Relaxed structures from a DFT study of these cases:
- an N vacancy with added 2 H near the interface of SiO2 on GaN(1-100)
- an N vacancy near the interface of SiO2 on GaN(1-100)

They can include metastable forms and reference structures, such as a clean host or a free molecule. Learned potentials proposed many of the starting structures, and made any amorphous part.

A periodic cell (Ga80H6N79O70Si35, charge +1), relaxed in r2SCAN:
270
Lattice="12.7344 0 0 0 10.3688 0 -0.7418 0.9081 25.2844" pbc="T T T"
N 10.894 4.699 0.412
Ga 10.908 2.724 0.589
N 4.575 4.843 0.625
Ga 10.934 7.929 0.637
Ga 1.399 8.039 0.617
N 10.857 9.883 0.628
N 1.471 10.028 0.599
Ga 1.407 2.792 0.677
N 7.714 4.609 0.701
N 1.399 4.745 0.664
Ga 7.744 8.013 0.681
Ga 4.598 2.884 0.796
Ga 4.554 8.066 0.805
N 4.627 10.018 0.822
Ga 7.738 2.695 0.94
N 7.702 9.981 0.894
Ga 12.523 0.234 1.485
Ga 9.339 5.36 1.544
Ga 12.485 5.419 1.464
N 12.515 2.183 1.566
Ga 2.97 5.478 1.591
N 9.346 7.307 1.617
N 12.547 7.371 1.579
Ga 9.352 0.206 1.711
Ga 2.992 0.282 1.689
N 2.986 2.233 1.676
N 9.41 2.151 1.722
Ga 6.172 5.427 1.651
N 2.927 7.419 1.674
N 6.167 7.37 1.676
Ga 6.154 0.266 1.83
N 6.117 2.205 1.827
N 12.505 4.781 3.342
Ga 12.512 2.819 3.405
N 2.975 4.807 3.431
N 9.347 4.77 3.414
Ga 12.529 8.004 3.412
N 12.527 9.968 3.366
Ga 9.374 2.818 3.515
Ga 2.97 2.852 3.495
N 6.155 4.799 3.49
Ga 2.947 8.024 3.498
Ga 6.163 8 3.511
Ga 9.349 7.968 3.452
N 9.351 9.925 3.516
N 2.97 9.98 3.497
Ga 6.152 2.85 3.6
N 6.151 9.947 3.605
Ga 1.353 5.426 4.325
Ga 10.945 5.416 4.333
Ga 1.353 0.247 4.358
Ga 7.771 0.227 4.445
Ga 10.962 0.221 4.367
N 1.359 2.202 4.371
N 7.777 2.185 4.446
N 10.964 2.177 4.406
Ga 4.552 5.441 4.393
Ga 7.769 5.42 4.383
N 1.355 7.376 4.397
N 4.549 7.386 4.417
N 7.763 7.364 4.415
N 10.953 7.365 4.375
Ga 4.544 0.247 4.452
N 4.541 2.2 4.454
Ga 1.364 2.833 6.205
Ga 10.939 2.828 6.226
N 1.366 4.788 6.181
N 4.569 4.793 6.233
N 7.76 4.784 6.229
N 10.932 4.783 6.19
Ga 1.371 8.015 6.226
Ga 7.752 8.011 6.246
Ga 10.944 8.008 6.21
N 1.366 9.97 6.204
N 10.943 9.961 6.215
Ga 4.556 2.841 6.266
Ga 7.765 2.831 6.265
Ga 4.556 8.018 6.253
N 4.548 9.967 6.273
N 7.754 9.961 6.274
N 2.951 2.192 7.138
N 12.519 2.189 7.148
Ga 2.958 5.431 7.114
Ga 6.168 5.428 7.149
Ga 9.354 5.421 7.139
Ga 12.516 5.423 7.121
N 9.356 7.373 7.147
Ga -0.211 10.605 7.136
Ga 2.945 10.609 7.149
Ga 9.357 10.608 7.145
N 6.164 2.196 7.17
N 9.357 2.193 7.183
N -0.209 7.373 7.164
N 2.96 7.382 7.169
N 6.152 7.379 7.18
Ga 6.149 10.607 7.162
N 2.969 4.784 8.948
Ga -0.223 2.834 8.966
Ga 2.964 2.83 8.955
Ga 6.166 2.844 8.993
Ga 9.339 2.836 9.014
N -0.225 4.788 8.974
N 6.179 4.799 9.001
N 9.348 4.784 8.991
Ga -0.194 8.01 8.996
Ga 2.965 8.027 9.011
Ga 6.141 8.018 9.017
Ga 9.351 8.028 8.965
N -0.22 9.961 8.974
N 2.948 9.972 8.986
N 6.14 9.968 8.996
N 9.339 9.981 8.989
N 1.368 2.168 9.853
N 4.566 2.187 9.871
N 10.934 2.209 9.942
Ga 1.383 5.446 9.852
Ga 4.556 5.441 9.865
Ga 7.777 5.413 9.938
Ga 10.925 5.42 9.915
N 7.773 7.368 9.896
N 10.927 7.369 9.905
Ga 1.362 10.572 9.918
Ga 4.538 10.597 9.905
Ga 7.729 10.63 9.88
Ga 10.939 10.619 9.883
N 7.742 2.219 9.967
N 1.403 7.385 9.96
N 4.538 7.392 9.977
Ga 1.388 2.841 11.629
Ga 4.55 2.85 11.665
N 1.4 4.814 11.671
N 4.565 4.808 11.675
Ga 7.783 8.042 11.674
Ga 11.035 8.017 11.717
N 4.505 9.967 11.735
N 7.711 9.983 11.696
N 10.925 9.964 11.709
Ga 10.955 2.848 11.774
Ga 7.719 2.854 11.819
N 7.814 4.805 11.824
N 10.914 4.82 11.793
Ga 4.517 8.03 11.836
N 1.342 9.904 11.752
Ga 1.203 7.946 11.871
N 2.954 2.22 12.534
N -0.162 2.116 12.626
N 9.348 2.163 12.649
Ga -0.167 5.399 12.633
Ga 6.143 5.397 12.639
N 6.228 7.352 12.614
Ga 9.315 10.6 12.577
N 6.099 2.164 12.738
Ga 2.99 5.433 12.652
Ga -0.232 10.495 12.686
Ga 2.922 10.59 12.716
Ga 6.104 10.566 12.668
Ga 9.374 5.452 12.838
N 9.415 7.452 12.767
N 3.046 7.373 13.111
H 9.377 2.417 13.638
H 11.887 6.789 14.019
Si 0.053 2.793 14.228
Si 2.912 2.879 14.17
O -0.16 4.379 14.168
O 2.907 4.469 14.161
O 6.003 4.46 14.189
O 12.288 9.285 14.163
O 6.043 9.56 14.199
O 9.189 9.821 14.212
H 2.777 10.289 14.197
Si 5.775 2.887 14.337
Si 6.26 7.979 14.254
Si 9.081 8.246 14.31
O 9.544 5.118 14.654
O 1.514 2.336 14.793
O 4.298 2.377 14.833
Si 3.534 7.512 14.891
O 7.718 7.629 14.913
Si 11.911 7.951 14.917
O 5.111 7.083 14.952
O 11.663 1.982 15.074
O 6.743 2.285 15.447
O 10.269 7.89 15.465
O 3.647 8.962 15.674
O 2.684 6.554 15.893
Si 9.473 4.745 16.211
H 10.075 7.161 16.204
O -0.089 7.416 16.198
Si 11.431 2.316 16.638
O 10.53 3.641 16.702
O 8.034 4.209 16.659
Si 7.307 2.783 16.87
O 8.24 1.519 17.174
O 9.823 6.073 17.174
O 0.127 2.64 17.29
Si 3.889 9.229 17.274
O 10.771 1.063 17.402
Si 2.757 6.505 17.535
O 2.778 10.357 17.643
Si 0.083 7.725 17.781
O 0.337 9.318 17.805
O 3.659 7.775 17.964
O 5.276 9.699 17.995
O 6.295 3.053 18.075
O 3.416 5.165 18.14
Si 9.359 1.058 18.201
O 1.28 6.723 18.183
O 11.472 7.419 18.598
Si 1.497 10.12 18.598
O 9.066 9.952 18.715
Si 10.117 6.561 18.763
Si 0.468 2.587 18.87
O 0.977 1.111 19.245
O 1.581 3.669 19.16
O 8.854 7.455 19.186
O 4.088 2.82 19.283
Si 3.101 4.092 19.327
O 9.388 2.165 19.38
Si 5.679 2.612 19.497
Si 5.631 9.905 19.596
O 11.899 2.971 19.713
O 1.903 9.083 19.73
O 6.033 1.081 19.808
Si 8.551 8.909 19.831
O 10.365 5.479 19.934
O 6.948 9.05 20.032
Si 10.607 2.348 20.438
O 4.353 9.603 20.563
O 6.266 3.466 20.744
O 3.235 4.688 20.808
O 10.995 0.866 20.91
O 3.334 7.253 20.877
Si 2.968 8.804 20.889
O 8.156 5.249 21.202
O 5.526 5.92 21.244
O 9.456 9.105 21.172
Si 9.745 4.992 21.377
O 10.098 3.417 21.53
Si 3.923 5.932 21.531
Si 6.651 4.797 21.571
O 12.088 8.946 21.786
Si 10.757 9.89 21.78
O 2.098 9.124 22.198
O 10.359 5.724 22.713
Si 0.603 9.261 22.815
O 3.494 5.83 23.096
O 0.325 10.848 23.122
O 6.627 4.669 23.189
O 10.533 10.436 23.274
O 2.638 0.901 23.837
O 8.218 11.037 23.809
O 8.269 6.561 23.915
O 5.436 11.08 23.879
Si 9.874 6.448 24.101
O 5.636 6.844 24.147
O 0.547 8.398 24.173
Si 9.751 1.033 24.27
Si 1.102 1.283 24.26
Si 6.885 5.849 24.26
O 10.421 7.92 24.345
O 10.097 2.598 24.356
O 0.781 2.845 24.357
Si 4.042 6.642 24.372
Si 6.871 1.17 24.537
Si 4.039 1.31 24.496
O 4.089 2.906 24.537
O 3.476 8.12 24.519
H 7.078 8.724 24.459
O 6.983 2.742 24.659
H 0.689 5.998 24.984

A periodic cell (Ga80H6N79O70Si35, charge +1), relaxed in r2SCAN:
270
Lattice="12.7344 0 0 0 10.3688 0 -0.7418 0.9081 25.2844" pbc="T T T"
N 10.889 4.699 0.434
Ga 10.908 2.725 0.59
N 4.572 4.844 0.625
Ga 10.935 7.931 0.638
Ga 1.396 8.044 0.611
N 10.857 9.884 0.632
N 1.469 10.033 0.597
Ga 1.406 2.797 0.675
N 7.709 4.613 0.703
N 1.395 4.75 0.667
Ga 7.744 8.017 0.678
Ga 4.596 2.888 0.795
Ga 4.552 8.066 0.794
N 4.625 10.02 0.819
Ga 7.736 2.701 0.942
N 7.702 9.985 0.894
Ga 12.524 0.239 1.482
Ga 9.334 5.365 1.548
Ga 12.483 5.425 1.469
N 12.516 2.189 1.571
Ga 6.168 5.432 1.648
Ga 2.969 5.484 1.589
N 9.344 7.312 1.62
N 12.548 7.376 1.585
Ga 9.352 0.211 1.709
Ga 2.991 0.288 1.683
N 2.984 2.238 1.678
N 9.409 2.155 1.725
N 2.926 7.425 1.672
N 6.164 7.375 1.672
Ga 6.153 0.271 1.825
N 6.115 2.209 1.829
Ga 12.515 2.829 3.406
N 2.974 4.817 3.435
N 9.349 4.779 3.423
N 12.509 4.791 3.352
Ga 12.533 8.014 3.412
N 12.531 9.978 3.368
Ga 9.377 2.827 3.515
Ga 2.971 2.862 3.494
N 6.155 4.809 3.494
Ga 2.948 8.033 3.492
Ga 6.164 8.008 3.503
Ga 9.353 7.977 3.451
N 9.356 9.934 3.518
N 2.972 9.99 3.495
Ga 6.154 2.86 3.599
N 6.154 9.956 3.603
Ga 1.355 5.438 4.331
Ga 10.949 5.427 4.339
Ga 7.775 0.238 4.439
Ga 10.967 0.232 4.366
Ga 1.356 0.26 4.356
Ga 4.547 0.259 4.444
N 1.361 2.215 4.378
N 7.78 2.196 4.447
N 10.967 2.188 4.411
Ga 7.77 5.43 4.385
Ga 4.55 5.452 4.395
N 1.359 7.389 4.402
N 4.549 7.396 4.413
N 7.764 7.374 4.409
N 10.959 7.376 4.38
N 4.541 2.213 4.456
Ga 10.947 2.844 6.229
Ga 1.368 2.851 6.208
N 1.368 4.805 6.195
N 4.564 4.81 6.244
N 7.766 4.799 6.237
N 10.942 4.799 6.202
Ga 1.377 8.033 6.225
Ga 4.562 8.033 6.242
Ga 7.758 8.025 6.234
Ga 10.956 8.023 6.211
N 1.373 9.989 6.206
N 10.954 9.977 6.217
Ga 7.772 2.846 6.264
Ga 4.56 2.857 6.266
N 4.556 9.983 6.267
N 7.763 9.976 6.269
Ga 2.956 0.263 7.138
Ga 9.365 0.256 7.14
N 2.955 2.215 7.147
Ga 2.954 5.447 7.132
Ga 6.17 5.444 7.148
Ga 9.362 5.435 7.147
Ga 12.522 5.443 7.137
N 9.362 7.386 7.133
Ga -0.202 10.623 7.137
Ga 6.158 0.257 7.151
N -0.209 2.209 7.16
N 6.169 2.213 7.168
N 9.364 2.211 7.187
N -0.195 7.394 7.181
N 2.966 7.398 7.168
N 6.157 7.395 7.167
Ga 9.353 8.041 8.94
Ga -0.217 2.864 8.974
Ga 2.972 2.861 8.96
Ga 6.175 2.863 8.988
Ga 9.348 2.858 9.017
N -0.218 4.817 8.999
N 2.952 4.815 8.985
N 6.176 4.817 9.002
N 9.363 4.805 9.008
Ga -0.177 8.035 9.013
Ga 2.989 8.049 8.993
Ga 6.155 8.04 8.997
N -0.202 9.986 8.984
N 2.966 9.996 8.975
N 6.155 9.989 8.984
N 9.355 9.996 8.983
N 1.376 2.214 9.867
N 4.574 2.213 9.869
Ga 7.777 5.433 9.933
Ga 1.366 5.466 9.915
Ga 4.56 5.464 9.873
N 7.777 7.387 9.871
N 10.932 7.382 9.885
Ga 1.388 10.622 9.896
Ga 4.558 10.623 9.891
Ga 7.744 10.649 9.871
Ga 10.947 10.651 9.877
N 7.751 2.236 9.96
N 10.944 2.234 9.953
Ga 10.938 5.429 9.957
N 1.44 7.41 9.989
N 4.556 7.415 9.966
Ga 10.897 8.091 11.647
Ga 1.387 2.855 11.655
Ga 4.569 2.877 11.662
N 4.552 4.837 11.689
Ga 7.786 8.06 11.653
N 1.412 9.976 11.726
N 4.536 9.989 11.716
N 7.727 10.003 11.682
N 10.926 10.003 11.706
Ga 10.957 2.829 11.8
Ga 7.726 2.87 11.811
N 7.802 4.816 11.807
N 10.923 4.813 11.846
N 1.328 4.864 11.768
Ga 1.5 8.077 11.838
Ga 4.578 8.055 11.817
H -0.19 7.624 12.037
N 2.974 2.258 12.535
N -0.14 2.075 12.638
Ga 6.149 5.413 12.647
N 6.245 7.368 12.597
Ga 9.311 10.622 12.605
N 6.109 2.18 12.723
N 9.344 2.181 12.667
Ga 2.982 5.431 12.681
N 9.387 7.456 12.693
Ga -0.2 10.453 12.669
Ga 2.982 10.646 12.714
Ga 6.133 10.585 12.661
Ga 9.343 5.46 12.847
Ga -0.228 5.174 12.876
N 3.037 7.397 13.086
H 9.357 2.455 13.653
H 12.249 6.66 13.822
O -0.202 9.138 14.036
Si 2.931 2.878 14.187
O 2.846 4.466 14.186
O 6.006 4.463 14.186
Si 6.315 8.002 14.243
O 6.055 9.577 14.184
O 9.195 9.812 14.206
H 2.868 10.28 14.18
Si 0.084 2.589 14.3
Si 5.802 2.887 14.333
Si 9.178 8.221 14.302
O -0.241 4.153 14.365
O 9.449 5.119 14.633
O 1.584 2.23 14.816
O 4.323 2.395 14.831
Si 12.005 7.865 14.83
O 5.138 7.102 14.903
Si 3.566 7.531 14.907
O 7.77 7.641 14.874
O 11.789 1.633 15.1
O 10.445 7.776 15.19
O 6.759 2.233 15.418
O 3.669 8.966 15.693
O 2.761 6.524 15.884
O 0.037 7.289 16.076
Si 9.415 4.67 16.185
O 10.326 3.345 16.345
Si 11.351 2.154 16.578
O 7.949 4.178 16.635
Si 7.289 2.731 16.864
O 8.205 1.46 17.194
O -0.054 2.713 17.289
O 9.88 5.733 17.319
Si 3.904 9.209 17.304
O 10.74 0.931 17.419
Si 2.796 6.456 17.533
Si 0.1 7.612 17.672
O 0.389 9.205 17.685
O 2.795 10.334 17.666
O 3.668 7.746 17.971
O 5.296 9.669 18.01
O 6.252 2.964 18.061
O 3.456 5.118 18.145
O 1.302 6.638 18.14
Si 9.331 1.018 18.222
O 11.495 7.339 18.494
Si 1.463 10.053 18.542
Si 10.149 6.47 18.736
Si 0.409 2.558 18.831
O 9.009 9.951 18.801
O 0.853 1.04 19.111
O 1.609 3.561 19.055
O 8.897 7.413 19.139
O 9.424 2.198 19.328
Si 3.098 4.039 19.322
O 4.105 2.784 19.358
Si 5.699 2.557 19.518
Si 5.644 9.852 19.618
O 1.862 9.062 19.721
O 6.055 1.026 19.849
O 11.938 2.95 19.809
Si 8.546 8.824 19.846
O 10.431 5.518 20.025
O 6.934 8.953 20.056
Si 10.592 2.341 20.448
O 4.334 9.566 20.549
O 6.327 3.426 20.738
O 3.144 4.671 20.798
O 10.909 0.838 20.914
O 3.306 7.229 20.879
Si 2.939 8.782 20.87
O 8.157 5.271 21.209
O 5.482 5.848 21.218
O 9.442 9.019 21.201
Si 9.747 4.99 21.4
O 10.052 3.4 21.536
Si 3.882 5.893 21.516
Si 6.658 4.778 21.558
O 12.076 8.944 21.786
Si 10.722 9.855 21.783
O 2.083 9.122 22.186
O 10.353 5.68 22.765
Si 0.591 9.264 22.807
O 3.482 5.809 23.095
O 0.318 10.854 23.118
O 6.634 4.672 23.182
O 10.524 10.41 23.284
O 2.635 0.901 23.835
O 8.217 11.044 23.81
O 8.266 6.576 23.936
O 5.435 11.085 23.879
Si 9.87 6.441 24.121
O 5.628 6.839 24.14
O 0.544 8.406 24.171
Si 9.754 1.029 24.268
Si 1.098 1.286 24.253
Si 6.883 5.85 24.255
O 10.107 2.592 24.362
O 0.783 2.849 24.358
Si 4.035 6.634 24.36
O 10.431 7.909 24.36
Si 6.871 1.176 24.535
Si 4.037 1.313 24.492
O 4.086 2.908 24.538
O 3.468 8.113 24.513
H 7.07 8.729 24.456
O 6.98 2.748 24.662
H 0.683 6.004 24.987

A periodic cell (Ga80H6N79O70Si35, charge +2, net moment 1 μB), relaxed in r2SCAN:
270
Lattice="12.7344 0 0 0 10.3688 0 -0.7418 0.9081 25.2844" pbc="T T T"
N 10.892 4.686 0.436
Ga 10.915 2.712 0.586
N 4.575 4.838 0.617
Ga 10.943 7.92 0.634
Ga 1.404 8.035 0.607
N 10.863 9.872 0.636
N 1.476 10.024 0.594
Ga 1.413 2.788 0.669
N 7.712 4.606 0.7
N 1.401 4.741 0.663
Ga 7.75 8.01 0.676
Ga 4.602 2.881 0.788
Ga 4.559 8.06 0.792
N 4.632 10.012 0.818
Ga 7.743 2.693 0.935
N 7.709 9.978 0.892
Ga 12.531 0.23 1.477
Ga 9.338 5.356 1.543
Ga 12.489 5.416 1.462
N 12.523 2.179 1.57
Ga 6.171 5.425 1.64
Ga 2.974 5.477 1.581
N 9.351 7.303 1.62
N 12.556 7.367 1.583
Ga 9.358 0.202 1.707
Ga 2.997 0.28 1.678
N 9.415 2.146 1.723
N 2.991 2.23 1.676
N 2.933 7.417 1.672
N 6.17 7.368 1.673
Ga 6.16 0.264 1.821
N 6.121 2.202 1.825
Ga 12.524 2.822 3.4
N 2.983 4.81 3.433
N 9.357 4.772 3.423
N 12.517 4.783 3.351
Ga 9.362 7.97 3.446
Ga 12.542 8.007 3.407
N 12.54 9.97 3.37
Ga 9.386 2.82 3.509
Ga 2.98 2.856 3.488
N 6.163 4.802 3.491
Ga 2.956 8.027 3.489
Ga 6.173 8.001 3.5
N 9.364 9.927 3.52
N 2.98 9.984 3.496
Ga 6.162 2.854 3.592
N 6.163 9.95 3.604
Ga 1.364 5.432 4.323
Ga 10.957 5.421 4.33
Ga 7.783 0.232 4.435
Ga 10.976 0.226 4.36
Ga 1.365 0.254 4.35
Ga 4.556 0.253 4.439
N 1.37 2.208 4.378
N 7.788 2.19 4.448
N 10.976 2.182 4.412
Ga 4.56 5.446 4.386
Ga 7.779 5.425 4.377
N 1.367 7.382 4.406
N 4.558 7.391 4.417
N 7.774 7.369 4.413
N 10.968 7.37 4.383
N 4.551 2.206 4.455
Ga 1.38 2.847 6.202
Ga 10.958 2.841 6.222
N 1.379 4.801 6.195
N 4.578 4.806 6.241
N 7.778 4.796 6.236
N 10.953 4.795 6.202
Ga 1.386 8.028 6.223
Ga 4.572 8.029 6.239
Ga 7.768 8.022 6.231
Ga 10.966 8.02 6.206
N 1.383 9.984 6.21
N 10.963 9.973 6.222
Ga 7.782 2.843 6.257
Ga 4.573 2.853 6.258
N 4.567 9.979 6.271
N 7.774 9.972 6.275
Ga 2.968 0.259 7.132
Ga 9.375 0.256 7.135
N 2.967 2.21 7.145
Ga -0.202 5.44 7.126
Ga 2.969 5.444 7.118
Ga 6.182 5.443 7.14
Ga 9.373 5.433 7.136
N 9.376 7.385 7.144
Ga -0.192 10.622 7.13
Ga 6.168 10.624 7.149
N -0.198 2.206 7.163
N 6.181 2.211 7.17
N 9.376 2.209 7.19
N -0.188 7.391 7.191
N 2.975 7.395 7.175
N 6.168 7.394 7.173
Ga 2.993 2.859 8.949
Ga 9.356 8.045 8.94
Ga -0.201 2.862 8.969
Ga 6.189 2.866 8.982
Ga 9.357 2.862 9.009
N -0.205 4.815 9.001
N 2.975 4.812 8.976
N 6.194 4.819 9.001
N 9.376 4.809 9.007
Ga -0.164 8.039 9.012
Ga 3.004 8.047 8.995
Ga 6.166 8.041 8.995
N -0.193 9.988 8.993
N 2.979 9.991 8.981
N 6.166 9.99 8.991
N 9.365 9.997 8.994
N 1.394 2.203 9.864
N 4.589 2.214 9.873
Ga 7.79 5.438 9.929
Ga 10.948 5.432 9.938
Ga 1.392 5.466 9.882
Ga 4.58 5.465 9.865
N 7.791 7.394 9.886
N 10.954 7.387 9.916
Ga 1.406 10.614 9.883
Ga 4.57 10.626 9.892
Ga 7.75 10.657 9.873
Ga 10.954 10.656 9.863
N 7.766 2.242 9.965
N 10.956 2.236 9.961
N 1.437 7.409 10
N 4.566 7.416 9.974
Ga 1.442 2.853 11.637
Ga 4.596 2.88 11.662
N 1.392 4.849 11.732
N 4.583 4.838 11.683
Ga 7.778 8.074 11.663
Ga 10.845 8.103 11.651
N 1.423 9.96 11.748
N 4.543 9.995 11.724
N 7.737 10.015 11.691
N 10.938 10.01 11.734
Ga 10.954 2.85 11.791
Ga 7.739 2.884 11.808
N 7.822 4.829 11.807
N 10.924 4.838 11.842
Ga 4.59 8.061 11.819
Ga 1.493 8.034 11.858
N 3.003 2.257 12.549
N -0.117 2.129 12.642
Ga 6.168 5.422 12.649
N 6.252 7.378 12.612
Ga -0.177 10.547 12.559
Ga 9.3 10.648 12.621
N 6.132 2.189 12.729
N 9.36 2.202 12.68
Ga 3.028 5.446 12.669
N 9.381 7.484 12.737
Ga 3.008 10.646 12.738
Ga 6.139 10.597 12.667
Ga -0.177 5.135 12.758
Ga 9.339 5.483 12.86
N 3.073 7.397 13.095
H 9.368 2.479 13.666
H 12.175 7.006 13.717
Si 2.977 2.904 14.192
O 2.887 4.489 14.175
O 6.04 4.475 14.188
O 6.039 9.59 14.188
O 9.211 9.848 14.226
H 2.84 10.295 14.203
Si 0.13 2.657 14.305
Si 5.841 2.899 14.341
O -0.22 4.227 14.324
Si 6.3 8.016 14.258
Si 9.145 8.258 14.344
O -0.317 9.386 14.384
O 9.412 5.218 14.654
O 1.617 2.296 14.837
O 4.359 2.409 14.84
O 5.149 7.092 14.921
Si 3.578 7.514 14.916
O 7.747 7.681 14.91
Si 11.921 7.851 14.936
H 12.273 10.102 15.044
O 11.902 1.639 15.132
O 10.375 7.843 15.307
O 6.805 2.251 15.422
O 3.669 8.957 15.682
O 2.766 6.513 15.892
O 10.24 3.29 16.139
O 0.004 7.197 16.099
Si 9.393 4.676 16.177
Si 11.295 2.181 16.56
O 7.942 4.198 16.683
Si 7.281 2.743 16.895
O 10.697 0.884 17.289
O 8.167 1.462 17.264
O 9.956 5.662 17.333
Si 3.917 9.208 17.293
O -0.24 2.855 17.376
Si 2.831 6.439 17.544
O 0.424 9.15 17.617
O 2.801 10.335 17.638
Si 0.126 7.557 17.699
O 3.678 7.748 17.967
O 5.31 9.67 17.987
O 6.211 2.976 18.058
Si 9.355 1.006 18.212
O 3.502 5.106 18.15
O 1.335 6.6 18.155
O 11.524 7.309 18.524
Si 1.461 10.045 18.494
Si 10.171 6.436 18.749
O 9.059 9.955 18.832
Si 0.384 2.582 18.85
O 0.779 1.03 18.968
O 1.64 3.529 18.966
O 8.923 7.403 19.103
O 9.584 2.232 19.243
Si 3.107 4.025 19.319
O 4.103 2.765 19.399
Si 5.699 2.546 19.528
Si 5.659 9.841 19.599
O 1.85 9.09 19.703
O 6.074 1.014 19.835
Si 8.566 8.802 19.841
O 12.046 2.935 19.983
O 10.431 5.489 20.038
O 6.952 8.937 20.022
Si 10.636 2.332 20.482
O 4.338 9.553 20.515
O 6.347 3.408 20.74
O 3.094 4.673 20.788
O 3.293 7.224 20.845
Si 2.937 8.78 20.846
O 10.873 0.81 20.924
O 8.145 5.278 21.204
O 5.455 5.816 21.201
O 9.448 8.97 21.208
Si 9.729 4.969 21.41
O 10.005 3.372 21.536
Si 3.856 5.888 21.502
Si 6.648 4.77 21.556
O 12.083 8.929 21.783
Si 10.718 9.822 21.796
O 2.088 9.116 22.166
O 10.347 5.652 22.77
Si 0.6 9.256 22.801
O 3.468 5.82 23.082
O 0.323 10.845 23.111
O 6.629 4.668 23.179
O 10.529 10.379 23.296
O 2.642 0.889 23.832
O 8.225 11.033 23.809
O 8.269 6.568 23.937
O 5.443 11.076 23.878
Si 9.873 6.426 24.122
O 5.628 6.833 24.132
Si 1.105 1.277 24.248
O 0.558 8.399 24.166
Si 9.761 1.013 24.27
Si 6.883 5.846 24.251
O 10.122 2.575 24.36
O 0.79 2.839 24.355
Si 4.034 6.632 24.351
O 10.443 7.89 24.36
Si 6.878 1.168 24.531
Si 4.043 1.303 24.488
O 4.092 2.899 24.533
O 3.471 8.111 24.512
H 7.076 8.717 24.455
O 6.991 2.74 24.656
H 0.689 5.994 24.983
